Relaxed surfaces of CdCa3F8 (Pm-3m)

Miller indices refer to the conventional cell with roughly a = 5.4 Å. A slab's termination, or an adsorbate's site, needn't be the most stable one. Unless it was free, the lattice is the bulk crystal's, which may come from another functional.

A (111) slab (12 Ca, 4 Cd and 32 F atoms), relaxed in r2SCAN:
48
Lattice="7.6755 0 0 3.8377 6.6471 0 0 0 25.9947" pbc="T T F"
F 1.963 1.133 7.513
F 5.713 1.133 7.513
F 3.838 4.381 7.513
F 7.675 4.431 7.498
Cd 3.838 2.216 8.31
Ca 7.675 2.222 8.301
Ca 5.762 5.536 8.301
Ca 9.589 5.536 8.301
F 0 0 9.056
F 5.768 3.33 9.1
F 9.583 3.33 9.1
F 7.675 6.634 9.1
F 7.675 2.199 10.634
F 5.742 5.548 10.634
F 9.609 5.548 10.634
F 3.838 2.216 10.656
Cd 0 0 11.426
Ca 3.838 0 11.43
Ca 1.919 3.324 11.43
Ca 5.757 3.324 11.43
F 1.912 1.104 12.214
F 5.764 1.104 12.214
F 3.838 4.44 12.214
F 7.675 4.431 12.205
F 0 0 13.79
F 5.764 3.328 13.781
F 9.587 3.328 13.781
F 7.675 6.639 13.781
Ca 1.919 1.108 14.565
Ca 5.757 1.108 14.565
Ca 3.838 4.432 14.565
Cd 7.675 4.431 14.568
F 3.838 2.216 15.338
F 7.675 2.233 15.36
F 5.771 5.531 15.36
F 9.579 5.531 15.36
F 1.908 1.101 16.895
F 5.768 1.101 16.895
F 3.838 4.444 16.895
F 7.675 4.431 16.939
Cd 3.838 2.216 17.684
Ca 7.675 2.209 17.694
Ca 5.751 5.542 17.694
Ca 9.6 5.542 17.694
F 0 0 18.497
F 3.838 0.051 18.481
F 1.963 3.298 18.481
F 5.713 3.298 18.481

A (221) slab (18 Ca, 6 Cd and 48 F atoms), relaxed in r2SCAN with the first 28 atoms held:
72
Lattice="7.6755 0 0 3.8377 11.5132 0 0 0 25.8776" pbc="T T F"
F 1.916 3.836 11.131
F 5.76 3.836 11.131
F 3.838 9.593 11.128
F 7.675 9.591 11.134
Ca 5.757 10.874 11.584
Ca 9.594 10.874 11.584
F 3.838 0.641 12.04
F 7.675 0.643 12.034
F 5.76 6.398 12.037
F 9.591 6.398 12.037
Ca 3.838 7.675 12.489
Cd 7.675 7.675 12.489
F 3.838 3.195 12.943
F 7.675 3.197 12.937
F 5.76 8.953 12.94
F 9.591 8.953 12.94
Ca 1.919 4.477 13.393
Ca 5.757 4.477 13.393
F 1.922 0.002 13.846
F 5.754 0.002 13.846
F 3.838 5.758 13.849
F 7.675 5.76 13.843
Cd 3.838 1.279 14.298
Ca 7.675 1.279 14.298
F 1.922 2.556 14.749
F 5.754 2.556 14.749
F 7.675 8.314 14.746
F 3.838 8.312 14.752
F 3.838 10.657 7.511
F 7.675 10.713 7.473
Ca 1.918 0.47 8.092
Ca 5.758 0.47 8.092
F 7.675 1.7 8.319
F 3.838 1.702 8.357
F 5.733 7.646 8.395
F 9.618 7.646 8.395
Cd 3.838 8.869 8.895
Ca 7.675 8.883 8.891
F 7.675 4.538 9.32
F 3.838 4.562 9.329
F 5.773 10.17 9.37
F 9.578 10.17 9.37
Ca 1.92 5.759 9.8
Ca 5.755 5.759 9.8
F 1.904 1.274 10.209
F 5.771 1.274 10.209
F 3.838 7.048 10.26
F 7.675 7.043 10.252
Ca 3.838 2.595 10.588
Cd 7.675 2.6 10.584
Ca 5.747 9.552 15.293
Ca 9.604 9.552 15.293
F 1.908 5.103 15.616
F 5.767 5.103 15.616
F 3.838 10.879 15.633
F 7.675 10.881 15.694
Cd 3.838 6.395 16.088
Ca 7.675 6.389 16.08
F 3.838 1.995 16.538
F 7.675 2.021 16.499
F 5.73 7.576 16.561
F 9.621 7.576 16.561
Ca 1.913 3.287 16.989
Ca 5.762 3.287 16.989
F 7.675 4.532 17.491
F 3.838 4.558 17.468
F 5.716 10.459 17.544
F 9.635 10.459 17.544
Ca 3.838 0.167 17.801
Cd 7.675 0.178 17.769
F 1.884 1.431 18.393
F 5.792 1.431 18.393
